Relaxed crystal structures

K2HI2O6Cl (Pca21), relaxed in r2SCAN:
{"group": "Pca2_1", "cell": {"a": 15.071, "b": 6.549, "c": 8.596}, "sites": [["K", "4a", 0.0169, 0.0225, 0], ["K", "4a", 0.2331, 0.5604, 0.01], ["H", "4a", 0.1035, 0.2859, 0.7366], ["I", "4a", 0.0358, 0.4996, 0.2645], ["I", "4a", 0.2178, 0.062, 0.2718], ["Cl", "4a", 0.1246, 0.778, 0.7273], ["O", "4a", 0.038, 0.2622, 0.7257], ["O", "4a", 0.0558, 0.444, 0.063], ["O", "4a", 0.1135, 0.1872, 0.3317], ["O", "4a", 0.1299, 0.6594, 0.3053], ["O", "4a", 0.1939, 0.0137, 0.0698], ["O", "4a", 0.2135, 0.288, 0.7543]]}

PbICl (Pnma), relaxed in r2SCAN:
{"group": "Pnma", "cell": {"a": 8.533, "b": 4.487, "c": 10.225}, "sites": [["Pb", "4c", 0.3367, 0.25, 0.1432], ["Cl", "4c", 0.1463, 0.25, 0.4484], ["I", "4c", 0.0111, 0.25, 0.8285]]}

La2IO6Cl (P1), relaxed in r2SCAN:
{"group": "P1", "cell": {"a": 5.398, "b": 6.368, "c": 5.049, "alpha": 107, "beta": 96.2, "gamma": 83.43}, "sites": [["I", "1a", 0, 0, 0], ["La", "1a", 0.9847, 0.5396, 0.2239], ["La", "1a", 0.4927, 0.0608, 0.5023], ["Cl", "1a", 0.4968, 0.5266, 0.4961], ["O", "1a", 0.2591, 0.1321, 0.9116], ["O", "1a", 0.7483, 0.8719, 0.1146], ["O", "1a", 0.0486, 0.1946, 0.3641], ["O", "1a", 0.2301, 0.7929, 0.1119], ["O", "1a", 0.9345, 0.8238, 0.6404], ["O", "1a", 0.7693, 0.2221, 0.9165]]}

La2IO6Cl (P21/c), relaxed in r2SCAN:
{"group": "P2_1/c", "cell": {"a": 4.944, "b": 7.893, "c": 8.508, "beta": 89.96}, "sites": [["I", "2a", 0, 0, 0], ["Cl", "2d", 0.5, 0, 0.5], ["La", "4e", 0.4033, 0.2421, 0.2422], ["O", "4e", 0.161, 0.2148, 0.9891], ["O", "4e", 0.7984, 0.0693, 0.1759], ["O", "4e", 0.7275, 0.0632, 0.8568]]}

La2IO6Cl (P21212), relaxed in r2SCAN:
{"group": "P2_12_12", "cell": {"a": 16.887, "b": 7.866, "c": 4.969}, "sites": [["La", "2a", 0, 0, 0.4308], ["La", "2b", 0, 0.5, 0.623], ["La", "4c", 0.7492, 0.0211, 0.4051], ["I", "4c", 0.875, 0.7574, 0.0117], ["Cl", "4c", 0.1249, 0.7236, 0.4452], ["O", "4c", 0.8764, 0.9737, 0.1695], ["O", "4c", 0.8735, 0.5397, 0.8565], ["O", "4c", 0.9659, 0.8099, 0.8052], ["O", "4c", 0.7835, 0.7051, 0.2124], ["O", "4c", 0.8068, 0.8304, 0.7363], ["O", "4c", 0.9445, 0.6857, 0.2823]]}

Y2IO6Cl (P21212), relaxed in r2SCAN:
{"group": "P2_12_12", "cell": {"a": 15.896, "b": 7.434, "c": 4.913}, "sites": [["Y", "2a", 0, 0, 0.4401], ["Y", "2b", 0, 0.5, 0.6163], ["Y", "4c", 0.75, 0.0227, 0.411], ["I", "4c", 0.8757, 0.7563, 0.0121], ["Cl", "4c", 0.1264, 0.7143, 0.4334], ["O", "4c", 0.878, 0.9836, 0.1741], ["O", "4c", 0.8728, 0.5282, 0.8526], ["O", "4c", 0.9714, 0.8063, 0.7955], ["O", "4c", 0.7794, 0.7069, 0.2213], ["O", "4c", 0.8035, 0.831, 0.7322], ["O", "4c", 0.95, 0.6866, 0.2856]]}

La3YI2O12Cl2 (P21212), relaxed in r2SCAN:
{"group": "P2_12_12", "cell": {"a": 16.445, "b": 7.74, "c": 4.934}, "sites": [["La", "2a", 0, 0, 0.4553], ["Y", "2b", 0, 0.5, 0.6152], ["La", "4c", 0.7482, 0.02, 0.3971], ["I", "4c", 0.8798, 0.7469, 0.0145], ["Cl", "4c", 0.1241, 0.7164, 0.419], ["O", "4c", 0.8795, 0.969, 0.1637], ["O", "4c", 0.8806, 0.5258, 0.8587], ["O", "4c", 0.9771, 0.7907, 0.8225], ["O", "4c", 0.7812, 0.6959, 0.1934], ["O", "4c", 0.8158, 0.8239, 0.7204], ["O", "4c", 0.9433, 0.6787, 0.3077]]}

LaYIO6Cl (P2/c), relaxed in r2SCAN:
{"group": "P2/n", "cell": {"a": 8.203, "b": 4.918, "c": 7.644, "beta": 89.8}, "sites": [["I", "2a", 0, 0, 0], ["Cl", "2b", 0.5, 0.5, 0], ["La", "2e", 0.25, 0.4156, 0.25], ["Y", "2f", 0.75, 0.3943, 0.25], ["O", "4g", 0.9927, 0.1531, 0.2238], ["O", "4g", 0.1919, 0.8084, 0.051], ["O", "4g", 0.8646, 0.7093, 0.0706]]}

LaY3I2O12Cl2 (P21212), relaxed in r2SCAN:
{"group": "P2_12_12", "cell": {"a": 15.985, "b": 7.54, "c": 4.908}, "sites": [["La", "2a", 0, 0, 0.4397], ["Y", "2b", 0, 0.5, 0.6252], ["Y", "4c", 0.7473, 0.0174, 0.4169], ["I", "4c", 0.8716, 0.7453, 0.0173], ["Cl", "4c", 0.1251, 0.7158, 0.4195], ["O", "4c", 0.8693, 0.9723, 0.1692], ["O", "4c", 0.8722, 0.52, 0.8567], ["O", "4c", 0.9718, 0.7953, 0.8251], ["O", "4c", 0.7733, 0.6945, 0.2102], ["O", "4c", 0.8054, 0.8165, 0.7202], ["O", "4c", 0.9402, 0.6769, 0.3069]]}

La3YI2O12Cl2 (P2), relaxed in r2SCAN:
{"group": "P2", "cell": {"a": 8.321, "b": 4.957, "c": 7.733, "beta": 90.75}, "sites": [["La", "1a", 0, 0.44, 0], ["Y", "1b", 0, 0.6078, 0.5], ["La", "1c", 0.5, 0.3902, 0], ["La", "1d", 0.5, 0.6021, 0.5], ["I", "2e", 0.7594, 0.0092, 0.7407], ["Cl", "2e", 0.2477, 0.4587, 0.7357], ["O", "2e", 0.7598, 0.1579, 0.9636], ["O", "2e", 0.7605, 0.849, 0.5215], ["O", "2e", 0.9451, 0.8054, 0.7921], ["O", "2e", 0.5731, 0.2065, 0.6859], ["O", "2e", 0.619, 0.7319, 0.815], ["O", "2e", 0.8949, 0.2904, 0.6751]]}

La3YI2O12Cl2 (P1), relaxed in r2SCAN:
{"group": "P1", "cell": {"a": 10.798, "b": 7.723, "c": 5.052, "alpha": 100.06, "beta": 95.85, "gamma": 127.38}, "sites": [["I", "1a", 0, 0, 0], ["I", "1a", 0.487, -0.0342, -0.0002], ["Y", "1a", 0.2699, 0.5257, 0.2378], ["La", "1a", 0.7516, 0.5221, 0.2139], ["La", "1a", 0.2653, 0.0349, 0.4962], ["La", "1a", 0.7776, 0.0568, 0.5139], ["Cl", "1a", 0.5095, 0.5148, 0.4992], ["Cl", "1a", 0.0064, 0.5255, 0.4871], ["O", "1a", 0.1987, 0.1352, 0.9161], ["O", "1a", 0.6871, 0.1151, 0.9161], ["O", "1a", 0.8077, 0.869, 0.111], ["O", "1a", 0.2941, 0.8224, 0.1135], ["O", "1a", 0.1258, 0.1961, 0.3692], ["O", "1a", 0.6093, 0.1719, 0.3667], ["O", "1a", 0.5016, 0.759, 0.1125], ["O", "1a", 0.0023, 0.7786, 0.0961], ["O", "1a", 0.8778, 0.8257, 0.6339], ["O", "1a", 0.3681, 0.7842, 0.637], ["O", "1a", 0.4785, 0.1877, 0.9183], ["O", "1a", 1.0089, 0.2396, 0.9324]]}
